Relaxed structures: Fm-3m BaO(100) on Pnma BaCl2(001)

7 cells of BaO(100) on 3 of BaCl2(001), with [01-3] along [1-10]; the film is strained by +4.7% and −0.9% in the plane and −0.9% along its normal. The learned potential PET-MAD placed the film on the substrate, for up to three pairs of terminations. DFT then relaxed up to 6 Å on each side of the interface, with the rest of the substrate held and the rest of the film rigid, and the same atoms of each slab alone.

The interface (73 Ba, 48 Cl and 49 O atoms), relaxed in r2SCAN+rVV10:
170
Lattice="4.7076 7.8231 0 -9.4152 7.8231 0 0 0 50.4" pbc="T T F"
Cl -5.888 7.705 7.113
Cl -1.181 7.705 7.113
Cl 3.527 7.705 7.113
Ba -3.536 5.918 7.793
Ba 1.172 5.918 7.793
Ba -3.536 13.741 7.793
Cl 1.17 2.825 7.854
Cl -3.538 10.649 7.854
Cl 1.17 10.649 7.854
Cl -5.888 4.966 9.422
Cl -1.18 4.966 9.422
Cl -5.887 12.789 9.422
Ba -1.19 1.917 9.706
Ba -5.898 9.741 9.706
Ba -1.19 9.741 9.706
Cl -8.244 7.586 10.368
Cl -3.536 7.586 10.368
Cl 1.172 7.586 10.368
Cl -3.529 3.673 11.803
Cl 1.179 3.673 11.803
Cl -3.529 11.496 11.803
Ba -5.884 5.859 12.315
Ba -1.177 5.859 12.315
Ba -5.884 13.682 12.315
Cl -1.177 1.125 12.783
Cl -5.884 8.948 12.783
Cl -1.177 8.948 12.783
Cl -3.531 6.699 14.086
Cl 1.177 6.699 14.086
Cl -3.531 14.522 14.086
Ba 1.177 1.964 14.554
Ba -3.531 9.787 14.554
Ba 1.177 9.787 14.554
Cl -1.177 4.143 15.049
Cl -5.884 11.966 15.049
Cl -1.177 11.966 15.049
Cl -5.884 8.054 16.531
Cl -1.177 8.054 16.531
Cl 3.531 8.054 16.531
Ba -3.531 5.876 17.026
Ba 1.177 5.876 17.026
Ba -3.531 13.699 17.026
Cl 1.177 2.787 17.494
Cl -3.531 10.61 17.494
Cl 1.177 10.61 17.494
Cl -5.884 5.036 18.797
Cl -1.177 5.036 18.797
Cl -5.884 12.859 18.797
Ba -1.177 1.947 19.265
Ba -5.884 9.771 19.265
Ba -1.177 9.771 19.265
Cl -8.231 7.556 19.782
Cl -3.547 7.585 19.807
Cl 1.193 7.592 19.787
Cl -3.56 3.641 21.153
Cl 1.185 3.741 21.155
Cl -3.518 11.518 21.191
Ba -1.254 5.889 21.671
Ba -5.924 5.857 21.81
Ba -5.803 13.671 21.755
Cl -1.044 1.035 22.204
Cl -1.159 8.848 22.213
Cl -5.989 8.919 22.241
Cl 1.187 6.515 23.606
Cl -3.599 6.695 23.7
Ba 1.296 9.584 23.884
Ba -3.532 9.783 23.897
Cl -3.549 14.605 23.938
Ba 1.131 2.329 23.96
Cl -1.344 4.03 24.054
Cl -1.112 11.631 24.252
Cl -5.777 11.836 24.326
O 1.83 9.068 26.416
O -3.44 9.821 26.502
O 0.837 2.988 26.591
Ba 1.252 5.7 26.668
Ba -2.877 12.726 26.709
Ba -0.151 0.233 26.841
Ba -4.179 6.868 26.83
Ba -0.852 9.156 26.947
Ba -2.186 3.735 26.976
O -1.269 6.602 27.134
O -6.79 7.65 27.107
Ba -6.09 10.174 27.052
O -4.631 4.426 27.235
O -5.432 13.475 27.199
O -2.818 12.524 29.545
O -0.146 0.428 29.555
Ba 0.566 3.036 29.592
O -2.067 3.528 29.616
O 1.231 5.875 29.574
Ba -1.45 6.385 29.616
O -4.133 7.146 29.605
Ba -6.859 7.427 29.622
Ba 1.906 8.606 29.577
O -0.776 9.242 29.567
Ba -3.477 9.748 29.62
O -6.134 10.361 29.629
Ba -5.519 13.097 29.63
Ba -4.887 4.143 29.65
Ba -0.107 0.272 32.341
O 0.565 3.066 32.341
Ba -2.125 3.625 32.341
O -4.815 4.184 32.341
Ba 1.238 5.86 32.341
O -1.452 6.419 32.341
Ba -4.142 6.978 32.341
O -6.832 7.536 32.341
O 1.91 8.654 32.341
Ba -0.78 9.213 32.341
O -3.47 9.772 32.341
Ba -6.16 10.33 32.341
Ba -2.797 12.566 32.341
O -5.487 13.124 32.341
O -0.107 0.272 35.074
Ba 0.565 3.066 35.074
O -2.125 3.625 35.074
Ba -4.815 4.184 35.074
O 1.238 5.86 35.074
Ba -1.452 6.419 35.074
O -4.142 6.978 35.074
Ba -6.832 7.536 35.074
Ba 1.91 8.654 35.074
O -0.78 9.213 35.074
Ba -3.47 9.772 35.074
O -6.16 10.33 35.074
O -2.797 12.566 35.074
Ba -5.487 13.124 35.074
Ba -0.107 0.272 37.807
O 0.565 3.066 37.807
Ba -2.125 3.625 37.807
O -4.815 4.184 37.807
Ba 1.238 5.86 37.807
O -1.452 6.419 37.807
Ba -4.142 6.978 37.807
O -6.832 7.536 37.807
O 1.91 8.654 37.807
Ba -0.78 9.213 37.807
O -3.47 9.772 37.807
Ba -6.16 10.33 37.807
Ba -2.797 12.566 37.807
O -5.487 13.124 37.807
O -0.118 0.266 40.616
Ba 0.567 3.073 40.556
O -2.136 3.619 40.616
Ba -4.813 4.19 40.556
O 1.227 5.854 40.616
Ba -1.45 6.425 40.556
O -4.153 6.971 40.616
Ba -6.831 7.543 40.556
Ba 1.912 8.661 40.556
O -0.791 9.207 40.616
Ba -3.468 9.778 40.556
O -6.171 10.324 40.616
O -2.808 12.559 40.616
Ba -5.486 13.131 40.556
O 0.56 3.047 43.121
O -4.82 4.165 43.121
O -1.457 6.4 43.121
O -6.837 7.517 43.121
O 1.905 8.635 43.121
O -3.475 9.753 43.121
O -5.492 13.105 43.121
Ba -0.108 0.269 43.245
Ba -2.126 3.622 43.245
Ba 1.237 5.857 43.245
Ba -4.143 6.975 43.245
Ba -0.781 9.21 43.245
Ba -6.161 10.327 43.245
Ba -2.798 12.562 43.245

The strained slab of Fm-3m BaO(100) alone (49 Ba and 49 O atoms), relaxed in r2SCAN+rVV10:
98
Lattice="4.7076 7.8231 0 -9.4152 7.8231 0 0 0 30.24" pbc="T T F"
Ba -0.088 0.329 6.966
Ba -2.106 3.682 6.966
Ba 1.257 5.917 6.967
Ba -4.123 7.035 6.966
Ba -0.761 9.269 6.967
Ba -6.141 10.388 6.966
Ba -2.778 12.622 6.967
O 0.509 2.874 7.091
O -1.509 6.227 7.091
O -6.889 7.345 7.091
O 1.854 8.461 7.091
O -3.526 9.579 7.091
O -0.163 11.814 7.091
O -5.543 12.932 7.091
O -0.109 0.262 9.585
O -2.127 3.615 9.584
O 1.236 5.85 9.584
O -4.145 6.967 9.584
O -0.782 9.202 9.584
O -6.162 10.32 9.585
O -2.8 12.555 9.585
Ba 0.576 3.116 9.651
Ba -4.803 4.235 9.651
Ba -1.441 6.469 9.65
Ba -6.821 7.587 9.65
Ba 1.921 8.704 9.65
Ba -3.459 9.823 9.651
Ba -5.476 13.175 9.651
Ba -0.103 0.283 12.393
O 0.569 3.077 12.393
Ba -2.121 3.635 12.393
O -4.811 4.194 12.393
Ba 1.242 5.87 12.393
O -1.448 6.429 12.393
Ba -4.138 6.988 12.393
O -6.828 7.547 12.393
O 1.914 8.665 12.393
Ba -0.776 9.223 12.393
O -3.466 9.782 12.393
Ba -6.156 10.341 12.393
Ba -2.793 12.576 12.393
O -5.483 13.135 12.393
O -0.103 0.283 15.126
Ba 0.569 3.077 15.126
O -2.121 3.635 15.126
Ba -4.811 4.194 15.126
O 1.242 5.87 15.126
Ba -1.448 6.429 15.126
O -4.138 6.988 15.126
Ba -6.828 7.547 15.126
Ba 1.914 8.665 15.126
O -0.776 9.223 15.126
Ba -3.466 9.782 15.126
O -6.156 10.341 15.126
O -2.793 12.576 15.126
Ba -5.483 13.135 15.126
Ba -0.103 0.283 17.858
O 0.569 3.077 17.858
Ba -2.121 3.635 17.858
O -4.811 4.194 17.858
Ba 1.242 5.87 17.858
O -1.448 6.429 17.858
Ba -4.138 6.988 17.858
O -6.828 7.547 17.858
O 1.914 8.665 17.858
Ba -0.776 9.223 17.858
O -3.466 9.782 17.858
Ba -6.156 10.341 17.858
Ba -2.793 12.576 17.858
O -5.483 13.135 17.858
Ba 0.571 3.083 20.608
Ba -4.809 4.201 20.608
Ba -1.446 6.436 20.608
Ba -6.826 7.553 20.608
Ba 1.916 8.671 20.608
Ba -3.464 9.789 20.608
Ba -5.481 13.141 20.608
O -0.114 0.276 20.668
O -2.132 3.629 20.668
O 1.231 5.864 20.668
O -4.149 6.982 20.668
O -0.787 9.217 20.668
O -6.167 10.335 20.668
O -2.804 12.57 20.668
O 0.565 3.058 23.173
O -4.816 4.175 23.173
O -1.453 6.41 23.173
O -6.833 7.528 23.173
O 1.91 8.646 23.173
O -3.471 9.763 23.173
O -5.488 13.116 23.173
Ba -0.104 0.28 23.297
Ba -2.122 3.632 23.297
Ba 1.241 5.867 23.297
Ba -4.139 6.985 23.297
Ba -0.777 9.22 23.297
Ba -6.157 10.338 23.297
Ba -2.794 12.573 23.297
